Relaxed structures from a DFT study of a C vacancy near the interface of SiO2 on 4H-SiC(1-100)

They can include metastable forms and reference structures, such as a clean host or a free molecule. Learned potentials proposed many of the starting structures, and made any amorphous part.

A periodic cell (C159H8O138Si224, charge -1, net moment 1 μB), relaxed in HSE06:
529
Lattice="12.3112 10.0772 0 -12.3112 10.0772 0 -0.1149 0.7693 25.09" pbc="T T T"
Si -4.686 5.173 0.203
Si 4.53 5.278 0.198
C -4.546 7.078 0.217
C 7.766 7.071 0.213
C -7.7 7.198 0.172
C 4.61 7.193 0.169
H -9.262 10.039 0.205
H 3.037 10.027 0.188
Si -4.688 15.242 0.209
Si 4.528 15.362 0.19
Si 1.483 5.293 0.34
C 1.491 7.184 0.259
Si 1.48 15.374 0.333
C 1.495 17.265 0.257
Si -1.56 5.15 0.377
C -1.57 7.042 0.388
Si -1.567 15.22 0.377
C -1.567 17.114 0.381
C -3.159 4.546 1.145
Si -6.144 7.777 1.079
Si 3.06 7.762 1.148
Si 6.169 7.771 1.071
Si 3.027 12.866 1.134
C -6.236 14.656 1.077
C 6.076 14.659 1.064
Si -3.124 2.701 1.242
Si -0.009 2.65 1.188
Si 3.034 2.787 1.162
C -0.008 4.537 1.195
C 3.038 4.681 1.208
Si -9.25 7.768 1.152
Si -3.099 7.762 1.224
Si -0.03 7.761 1.205
Si 9.217 7.757 1.214
C -9.262 9.635 1.226
C -0.079 9.64 1.217
C 3.045 9.631 1.212
C -6.146 9.659 1.199
C -3.127 9.658 1.219
C 6.171 9.656 1.175
C 9.195 9.655 1.196
Si -0.02 12.727 1.178
Si -6.22 12.772 1.194
Si 6.098 12.773 1.151
C -3.162 14.618 1.155
C -0.01 14.613 1.189
C 3.036 14.759 1.197
Si -0.029 17.838 1.2
C -0.073 19.717 1.215
Si -3.143 12.775 1.282
Si 4.595 10.283 2.034
C 1.53 12.165 2.039
C 4.552 12.182 2.011
C -1.568 2.082 2.083
C 1.535 2.088 2.063
Si -10.808 10.273 2.067
Si -7.718 10.285 2.067
Si -4.656 10.273 2.137
Si -1.59 10.266 2.122
Si 1.5 10.272 2.057
Si 7.667 10.272 2.102
Si 10.725 10.265 2.112
C -7.76 12.184 2.062
C -4.697 12.169 2.141
C -1.569 12.159 2.093
C 7.634 12.168 2.076
Si -6.2 5.222 2.888
Si -3.132 5.217 2.932
Si 6.112 5.221 2.9
C -6.161 7.12 2.872
C 3.057 7.141 2.933
C 6.153 7.121 2.867
Si -3.132 15.289 2.935
C 3.058 17.218 2.934
Si -0.025 5.201 2.966
Si 3.05 5.252 2.972
C -3.107 7.114 2.969
C -0.025 7.102 2.958
Si -0.026 15.278 2.961
Si 3.048 15.331 2.962
C -3.1 17.186 2.959
C -0.023 17.178 2.953
Si -1.571 2.706 3.842
C -4.667 4.596 3.81
C -1.584 4.593 3.824
C 4.588 4.606 3.827
Si -4.652 7.745 3.837
Si 1.514 7.748 3.837
Si 7.67 7.746 3.819
Si -7.705 7.758 3.806
Si 4.607 7.757 3.796
C -10.813 9.633 3.837
C -7.716 9.645 3.838
C 1.501 9.637 3.831
C 4.597 9.645 3.811
Si 1.515 12.783 3.823
Si 4.572 12.789 3.804
Si 7.651 12.787 3.836
C -4.665 14.679 3.821
C -1.58 14.67 3.826
C 1.514 14.671 3.847
C 4.588 14.679 3.813
Si -1.561 17.81 3.846
Si 1.514 17.823 3.839
Si 1.52 2.705 3.856
C 1.514 4.595 3.855
Si -1.564 7.734 3.852
C -4.656 9.636 3.885
C -1.576 9.623 3.872
C 7.67 9.632 3.851
C 10.735 9.621 3.862
Si -7.743 12.792 3.871
Si -4.688 12.792 3.917
Si -1.57 12.783 3.851
Si -0.033 0.183 4.732
C -0.038 2.08 4.713
Si -9.269 10.253 4.731
Si -0.03 10.262 4.732
Si 3.05 10.263 4.704
Si 6.126 10.269 4.712
Si 9.204 10.263 4.739
C -3.106 12.16 4.735
C -0.026 12.159 4.716
C 3.046 12.158 4.701
C 6.112 12.161 4.692
C 9.198 12.159 4.718
Si -6.203 10.284 4.771
Si -3.11 10.263 4.755
C -9.264 12.149 4.758
C -6.244 12.18 4.838
Si -4.653 5.229 5.594
Si -1.574 5.227 5.603
Si 1.511 5.224 5.625
Si 4.598 5.238 5.599
C -7.713 7.119 5.584
C -4.646 7.117 5.604
C -1.565 7.115 5.618
C 1.511 7.123 5.612
C 4.6 7.136 5.579
C 7.684 7.144 5.588
Si -4.634 15.334 5.588
Si -1.567 15.304 5.604
Si 1.506 15.297 5.621
Si 4.591 15.304 5.591
C -1.561 17.193 5.613
C 1.506 17.181 5.611
Si -0.054 2.706 6.481
C -3.108 4.594 6.482
C -0.045 4.596 6.496
C 3.054 4.603 6.494
Si -3.105 7.743 6.498
Si -0.03 7.742 6.506
Si 3.059 7.745 6.484
Si -6.184 7.752 6.492
Si 6.142 7.753 6.473
C -9.298 9.587 6.481
C -6.189 9.63 6.51
C -3.096 9.628 6.514
C -0.028 9.63 6.502
C 3.048 9.634 6.479
C 6.133 9.64 6.479
C 9.213 9.638 6.505
Si -3.078 12.788 6.5
Si -0.025 12.782 6.489
Si 3.046 12.78 6.473
Si 6.123 12.781 6.46
Si 9.202 12.784 6.492
C -3.094 14.68 6.482
C -0.038 14.669 6.501
C 3.055 14.668 6.496
C 6.121 14.665 6.467
C -6.152 14.753 6.454
Si -3.096 17.83 6.492
Si -0.03 17.814 6.504
Si 3.052 17.803 6.49
C -0.043 19.699 6.497
Si -9.286 12.756 6.561
Si -6.177 12.881 6.673
C 4.59 12.154 7.324
C -1.577 2.088 7.391
C 1.441 2.06 7.351
Si -10.818 10.249 7.371
Si -7.777 10.269 7.383
Si -4.642 10.271 7.377
Si -1.558 10.267 7.399
Si 1.509 10.262 7.375
Si 4.59 10.261 7.352
Si 7.672 10.267 7.37
Si 10.748 10.268 7.394
C -4.579 12.155 7.365
C -1.539 12.165 7.399
C 1.505 12.154 7.357
C 7.66 12.158 7.35
C -6.163 7.102 8.25
C 6.158 7.144 8.244
Si -6.181 15.332 8.225
Si 6.126 15.295 8.235
Si -3.098 5.225 8.261
Si -0.044 5.222 8.277
Si 3.069 5.225 8.273
C -3.096 7.115 8.269
C -0.035 7.116 8.287
C 3.064 7.125 8.265
Si -3.096 15.308 8.259
Si -0.047 15.299 8.282
Si 3.055 15.29 8.283
C -3.094 17.203 8.265
C -0.036 17.19 8.287
C 3.061 17.175 8.273
Si -7.602 12.761 8.702
Si 1.506 2.685 9.101
C -4.65 4.589 9.094
C 1.495 4.583 9.13
C 4.623 4.605 9.119
Si -7.689 7.709 9.145
Si -4.633 7.743 9.148
Si 1.518 7.741 9.146
Si 4.627 7.736 9.134
Si 7.683 7.758 9.146
C -10.81 9.617 9.148
C -7.716 9.561 9.134
C -4.622 9.621 9.139
C 4.599 9.62 9.116
C 7.688 9.641 9.141
Si -4.627 12.776 9.115
Si 1.491 12.769 9.125
Si 4.597 12.777 9.076
Si 7.669 12.782 9.118
C -4.646 14.674 9.081
C 1.491 14.657 9.148
Si 1.517 17.813 9.149
Si -1.552 2.711 9.176
C -1.58 4.602 9.206
Si -1.577 7.745 9.181
C -1.549 9.634 9.175
C 1.504 9.629 9.153
C 10.76 9.637 9.171
Si -1.55 12.788 9.185
C -1.578 14.68 9.21
C 4.611 14.662 9.166
Si -1.576 17.825 9.18
C -9.187 12.12 9.769
C -6.201 12.125 9.873
C 3.057 12.119 9.906
Si -9.235 10.23 9.971
Si 3.064 10.224 10.001
Si -6.187 10.255 9.961
Si -3.092 10.271 10.038
Si 6.133 10.263 9.984
Si 9.224 10.276 10.039
C 6.115 12.144 9.951
C -3.096 12.153 10.02
C 9.203 12.157 10.014
C -0.005 2.092 10.086
Si -0.02 10.266 10.082
C -0.006 12.17 10.107
Si -0.015 20.344 10.072
Si -4.657 5.229 10.837
Si -4.656 15.31 10.82
Si 1.49 5.227 10.891
Si 4.654 5.205 10.919
C -7.64 7.089 10.932
C -4.625 7.125 10.932
C 1.522 7.12 10.92
C 4.673 7.11 10.913
C 7.688 7.134 10.926
Si 1.484 15.306 10.912
C 1.52 17.194 10.927
Si -1.588 5.253 11.01
C -1.597 7.146 10.989
Si -1.594 15.331 11.014
Si 4.652 15.285 10.977
C -1.596 17.225 10.987
Si -9.226 12.766 11.488
Si -6.249 12.745 11.616
Si 3.038 12.77 11.6
C 3.047 4.578 11.692
C -6.167 9.667 11.734
C 6.144 9.676 11.749
Si 6.076 12.747 11.701
C 3.035 14.655 11.736
C -3.185 4.56 11.776
Si 3.118 7.686 11.754
Si -6.133 7.798 11.819
Si -0.024 7.753 11.8
Si 6.179 7.8 11.814
C -9.23 9.563 11.766
C 3.08 9.562 11.783
C -3.085 9.692 11.827
C 9.229 9.695 11.828
Si -3.098 12.76 11.78
Si 9.221 12.76 11.783
C -6.104 14.618 11.806
C -3.191 14.639 11.77
C 6.215 14.616 11.846
Si -0.026 17.835 11.8
Si 3.116 17.768 11.758
Si 0.004 2.746 11.886
C -0.037 4.642 11.908
Si -3.134 7.817 11.865
C -0.015 9.619 11.879
Si -0.01 12.824 11.919
C -0.045 14.72 11.924
Si -3.133 17.895 11.862
C -0.013 19.698 11.872
C -7.782 12.163 12.518
C 1.646 2.049 12.566
Si -7.711 10.279 12.606
Si -4.667 10.331 12.639
Si 4.597 10.274 12.635
C 1.619 12.122 12.645
C -4.719 12.196 12.585
C 4.52 12.164 12.578
C 7.614 12.195 12.624
C -1.557 2.086 12.695
Si -10.726 10.223 12.652
Si 1.575 10.216 12.677
Si 7.655 10.33 12.655
C -1.574 12.161 12.709
Si -1.548 10.289 12.781
Si 10.772 10.292 12.777
O -3.61 4.939 13.13
O -3.631 15.01 13.12
O 3.286 6.91 13.204
O 3.273 16.998 13.217
O -0.066 7.089 13.299
O -0.074 17.174 13.302
Si 2.999 5.316 13.397
O 6.387 7.506 13.445
Si 2.985 15.408 13.434
O -5.922 7.507 13.452
O -3.337 7.57 13.498
Si -5.178 14.509 13.469
Si 7.161 14.517 13.502
O -3.337 17.643 13.494
Si 0.096 5.493 13.595
Si 0.082 15.581 13.606
H -1.617 2.48 13.718
H -1.638 12.547 13.734
O 2.143 2.527 13.844
O -5.028 12.899 13.823
O 2.127 12.595 13.926
O 7.324 12.907 13.863
H 4.636 9.824 14.041
H -7.676 9.851 14.02
Si -8.534 12.85 14.044
Si 3.765 12.854 14.107
O 1.581 5.231 14.157
O -10.579 9.732 14.195
O -4.7 9.737 14.161
O 1.737 9.714 14.21
O 7.613 9.726 14.171
O 1.562 15.318 14.181
O 4.016 4.393 14.271
Si -4.652 8.112 14.316
Si 7.658 8.1 14.314
O 3.998 14.478 14.311
O -1.484 9.832 14.359
O 10.82 9.841 14.358
O -5.674 5.111 14.839
O -0.896 5.083 14.804
O -5.688 15.19 14.809
O -0.916 15.173 14.81
O -8.132 12.168 15.43
O 4.199 12.165 15.476
Si 1.766 19.09 15.636
O 2.8 7.741 15.738
Si 1.772 9.002 15.653
O 2.79 17.825 15.732
O -4.649 7.845 15.913
O 7.657 7.834 15.911
Si -1.116 9.421 15.884
O 0.242 18.618 15.941
Si -1.123 19.499 15.881
O 0.246 8.535 15.957
Si -6.198 15.233 16.334
Si -0.958 4.681 16.366
O -7.237 6.41 16.442
O 5.087 6.409 16.444
Si -0.96 14.764 16.371
Si 6.109 15.241 16.359
O -1.276 3.097 16.455
O -1.276 13.179 16.456
O -2.344 8.69 16.606
O -2.35 18.761 16.601
O -10.018 10.103 16.725
O 2.301 10.098 16.738
Si -8.322 7.532 16.813
Si 3.998 7.524 16.819
O -0.786 10.703 16.792
O 11.515 10.698 16.798
Si -8.113 12.917 16.862
Si 4.209 12.916 16.907
O -6.824 13.861 16.912
O 5.494 13.867 16.949
O 2.958 3.851 17.088
O -2.175 5.444 17.087
O -7.677 9.026 17.063
O 4.639 9.021 17.078
O 2.966 13.927 17.108
O 0.465 15.005 17.141
O -2.164 15.525 17.111
O 0.459 4.924 17.151
O -4.882 5.279 17.233
Si -3.798 8.362 17.228
Si 8.506 8.357 17.224
O -4.867 15.33 17.197
Si -0.606 2.035 17.471
Si -0.604 12.116 17.47
O 0.942 2.421 17.721
Si 3.609 10.147 17.701
Si -8.706 10.155 17.683
O 0.943 12.503 17.722
Si 1.544 3.921 17.844
Si 1.543 14.002 17.845
O -8.111 11.649 17.876
O 4.203 11.643 17.914
Si -3.512 5.535 17.993
O -4.523 9.641 17.968
O 7.785 9.639 17.965
Si -3.52 15.606 17.989
O 3.271 7.109 18.212
O 3.269 17.198 18.21
O -3.631 7.143 18.32
O -3.653 17.213 18.315
O -1.27 2.144 18.931
O -1.271 12.222 18.929
O -3.445 4.372 19.139
O -3.462 14.448 19.141
O -9.099 9.616 19.161
O 3.211 9.601 19.175
O 1.825 4.322 19.383
O 1.817 14.412 19.381
Si -8.971 8.041 19.543
Si 3.343 8.025 19.547
Si -4.297 10.209 19.505
Si 8.01 10.209 19.502
O -2.729 9.797 19.648
O 9.578 9.797 19.646
O -4.431 11.87 19.787
O 7.881 11.872 19.784
O -7.504 7.79 20.159
O 4.815 7.774 20.151
Si -3.77 13.339 20.314
Si 8.546 13.341 20.311
O -0.61 8.185 20.373
O 2.078 17.734 20.447
O -0.617 18.263 20.369
Si -1.036 2.18 20.532
O 2.085 7.64 20.456
O -5.308 9.325 20.471
O 7 9.323 20.469
Si -1.037 12.26 20.53
Si -1.641 9.393 20.768
Si -1.647 19.469 20.766
Si 1.216 4.347 20.88
Si 1.209 14.435 20.877
O 0.191 3.105 21.016
O 0.187 13.19 21.013
O -2.413 2.817 21.084
O 0.416 5.755 21.052
Si 0.624 7.364 21.076
Si -6.213 8.085 21.079
Si 6.1 8.078 21.076
O -0.789 10.747 21.059
O 11.518 10.743 21.06
O -2.414 12.896 21.082
O 0.412 15.843 21.052
Si 0.621 17.451 21.073
O -5.393 6.693 21.261
O 6.924 6.689 21.263
O -4.538 14.271 21.438
O 7.778 14.279 21.431
O 2.429 4.146 21.97
O -2.626 8.986 21.972
O 9.677 8.979 21.968
O 2.429 14.236 21.957
Si -4.519 5.662 22.173
Si -4.52 15.732 22.179
O -3.082 6.443 22.36
O -3.081 16.51 22.361
O -6.829 8.376 22.537
O 5.471 8.361 22.53
O 0.643 7.898 22.587
O 0.642 17.988 22.582
Si -2.938 7.9 23.092
O -9.373 8.987 23.145
Si -2.94 17.969 23.088
O 2.931 8.994 23.15
Si 2.741 4.507 23.522
Si 2.738 14.597 23.507
Si -7.836 8.946 23.64
Si 4.471 8.94 23.635
O -4.996 5.478 23.725
Si 1.402 8.797 23.671
O -11.548 10.308 23.708
O 0.741 10.299 23.707
O -4.998 15.549 23.73
Si 1.41 18.879 23.668
O 4.089 5.419 23.778
O -7.347 10.508 23.778
O 4.973 10.499 23.758
O 4.087 15.507 23.769
O 1.458 5.42 23.933
O -4.309 8.244 23.934
O 8 8.236 23.929
O -4.677 10.981 23.902
O -1.838 10.96 23.933
O 7.651 10.982 23.883
O 10.497 10.955 23.919
O 1.454 15.508 23.923
H -1.623 5.509 24.054
O -1.665 8.118 24.073
H -1.636 15.574 24.056
O -1.664 18.188 24.066
Si -0.326 1.042 24.594
O 2.864 3.267 24.602
Si -0.344 11.115 24.594
Si -6.146 11.203 24.603
Si 6.177 11.198 24.577
Si 9.073 11.289 24.627
O 2.855 13.35 24.577
Si -3.259 11.29 24.65
O -0.083 2.656 24.797
O -0.102 12.731 24.789
O -6.356 12.808 24.803
O 5.962 12.806 24.763
O 9.081 12.909 24.832
O -3.268 12.906 24.871
